Relaxed crystal structures

SrCaCuO3 (Imm2), relaxed in r2SCAN+U:
{"group": "Imm2", "cell": {"a": 3.377, "b": 3.858, "c": 12.429}, "sites": [["Sr", "2a", 0, 0, 0], ["Ca", "2a", 0, 0, 0.2969], ["Cu", "2a", 0, 0, 0.6496], ["O", "2a", 0, 0, 0.4889], ["O", "2a", 0, 0, 0.805], ["O", "2b", 0, 0.5, 0.6554]]}

Cu4Mg2V6O21 (P1), relaxed in r2SCAN+U:
{"group": "P1", "cell": {"a": 5.546, "b": 5.588, "c": 28.636, "alpha": 94.15, "beta": 93.77, "gamma": 93.21}, "sites": [["Cu", "1a", 0, 0, 0], ["Cu", "1a", 0.0132, 0.3188, 0.8331], ["Cu", "1a", 0.1196, 0.4248, 0.343], ["Cu", "1a", 0.328, 0.3334, 0.6668], ["Cu", "1a", 0.3417, 0.6527, 0.4996], ["Cu", "1a", 0.4641, 0.7555, 0.0095], ["Cu", "1a", 0.6844, 0.9849, 0.1665], ["Cu", "1a", 0.7921, 0.0889, 0.6762], ["Mg", "1a", 0.1241, 0.1358, 0.5123], ["Mg", "1a", 0.4674, 0.4671, 0.1782], ["Mg", "1a", 0.6358, 0.6439, 0.3306], ["Mg", "1a", 0.7962, 0.8008, 0.8453], ["V", "1a", 0.0385, 0.6378, 0.7422], ["V", "1a", 0.0871, 0.7816, 0.601], ["V", "1a", 0.1354, 0.7378, 0.1003], ["V", "1a", 0.3187, 0.0172, 0.9077], ["V", "1a", 0.3624, 0.9749, 0.4089], ["V", "1a", 0.4303, 0.1183, 0.2684], ["V", "1a", 0.4631, 0.0702, 0.767], ["V", "1a", 0.6467, 0.3502, 0.5744], ["V", "1a", 0.7106, 0.3044, 0.0755], ["V", "1a", 0.7578, 0.4481, 0.9343], ["V", "1a", 0.7904, 0.4013, 0.4329], ["V", "1a", 0.9897, 0.678, 0.2407], ["O", "1a", 0.0362, 0.396, 0.4701], ["O", "1a", 0.0551, 0.0326, 0.6364], ["O", "1a", 0.0613, 0.043, 0.872], ["O", "1a", 0.0592, 0.3882, 0.7056], ["O", "1a", 0.1437, 0.9636, 0.2545], ["O", "1a", 0.1673, 0.5027, 0.2118], ["O", "1a", 0.1998, 0.1734, 0.3827], ["O", "1a", 0.2002, 0.8504, 0.0469], ["O", "1a", 0.217, 0.8542, 0.5504], ["O", "1a", 0.2439, 0.913, 0.4618], ["O", "1a", 0.2536, 0.5926, 0.6289], ["O", "1a", 0.2597, 0.9019, 0.9608], ["O", "1a", 0.2659, 0.2352, 0.7934], ["O", "1a", 0.335, 0.7706, 0.756], ["O", "1a", 0.386, 0.729, 0.136], ["O", "1a", 0.3695, 0.7281, 0.3719], ["O", "1a", 0.3897, 0.3778, 0.5387], ["O", "1a", 0.3956, 0.3753, 0.3035], ["O", "1a", 0.4647, 0.3057, 0.919], ["O", "1a", 0.4982, 0.8404, 0.8799], ["O", "1a", 0.5282, 0.1831, 0.7136], ["O", "1a", 0.5452, 0.4979, 0.0486], ["O", "1a", 0.5548, 0.1858, 0.2171], ["O", "1a", 0.5863, 0.2421, 0.128], ["O", "1a", 0.5874, 0.2354, 0.6275], ["O", "1a", 0.6067, 0.9424, 0.2969], ["O", "1a", 0.5874, 0.5622, 0.4586], ["O", "1a", 0.6641, 0.101, 0.4207], ["O", "1a", 0.7124, 0.0621, 0.8031], ["O", "1a", 0.7271, 0.6991, 0.9698], ["O", "1a", 0.7313, 0.7109, 0.2054], ["O", "1a", 0.7317, 0.0545, 0.0391], ["O", "1a", 0.7946, 0.6378, 0.5856], ["O", "1a", 0.825, 0.1718, 0.5466], ["O", "1a", 0.8558, 0.5202, 0.3801], ["O", "1a", 0.8739, 0.8323, 0.7154], ["O", "1a", 0.8874, 0.5204, 0.8836], ["O", "1a", 0.9136, 0.5758, 0.7946], ["O", "1a", 0.9239, 0.2582, 0.9621], ["O", "1a", 0.9208, 0.554, 0.2915], ["O", "1a", 0.9399, 0.9035, 0.1271], ["O", "1a", 1.0065, 0.4384, 0.0893]]}

CuHgMn2O6 (P-1), relaxed in r2SCAN+U:
{"group": "P-1", "cell": {"a": 5.121, "b": 4.962, "c": 10.142, "alpha": 75.9, "beta": 93.07, "gamma": 120.17}, "sites": [["Cu", "2i", 0.3011, 0.6384, 0.0318], ["Hg", "2i", 0.1841, 0.3834, 0.4417], ["Mn", "2i", 0.9017, 0.8656, 0.2242], ["Mn", "2i", 0.5569, 0.1831, 0.2412], ["O", "2i", 0.2612, 0.2363, 0.1332], ["O", "2i", 0.6125, 0.9583, 0.1214], ["O", "2i", 0.8827, 0.5648, 0.1283], ["O", "2i", 0.1951, 0.8438, 0.3421], ["O", "2i", 0.8091, 0.0507, 0.3438], ["O", "2i", 0.6095, 0.4663, 0.3442]]}

CuHgMn2O6 (C2/m), relaxed in HSEsol:
{"group": "C2/m", "cell": {"a": 14.627, "b": 2.86, "c": 7.191, "beta": 111.53}, "sites": [["Cu", "2a", 0, 0, 0], ["Hg", "2c", 0, 0, 0.5], ["Mn", "4i", 0.3372, 0, 0.1164], ["O", "4i", 0.1385, 0, 0.6974], ["O", "4i", 0.1989, 0, 0.0662], ["O", "4i", 0.4638, 0, 0.1371]]}

CuHgMn2O6 (P-1), relaxed in HSEsol:
{"group": "P-1", "cell": {"a": 5.054, "b": 4.89, "c": 10.014, "alpha": 76.6, "beta": 93.19, "gamma": 120.22}, "sites": [["Cu", "2i", 0.3029, 0.6397, 0.0306], ["Hg", "2i", 0.1862, 0.3915, 0.4411], ["Mn", "2i", 0.9027, 0.8703, 0.225], ["Mn", "2i", 0.5574, 0.1877, 0.2413], ["O", "2i", 0.259, 0.2389, 0.1353], ["O", "2i", 0.6114, 0.96, 0.122], ["O", "2i", 0.8783, 0.5665, 0.1285], ["O", "2i", 0.1982, 0.8507, 0.3406], ["O", "2i", 0.8124, 0.0601, 0.3429], ["O", "2i", 0.6126, 0.4744, 0.3448]]}

CuNiMnO4 (P4322), relaxed in r2SCAN+U:
{"group": "P4_322", "cell": {"a": 5.814, "c": 8.356}, "sites": [["Ni", "4a", 0, 0.2584, 0], ["Mn", "4b", 0.5, 0.2583, 0], ["Cu", "4c", 0.2298, 0.2298, 0.625], ["O", "8d", 0.9688, 0.2696, 0.757], ["O", "8d", 0.5093, 0.264, 0.771]]}
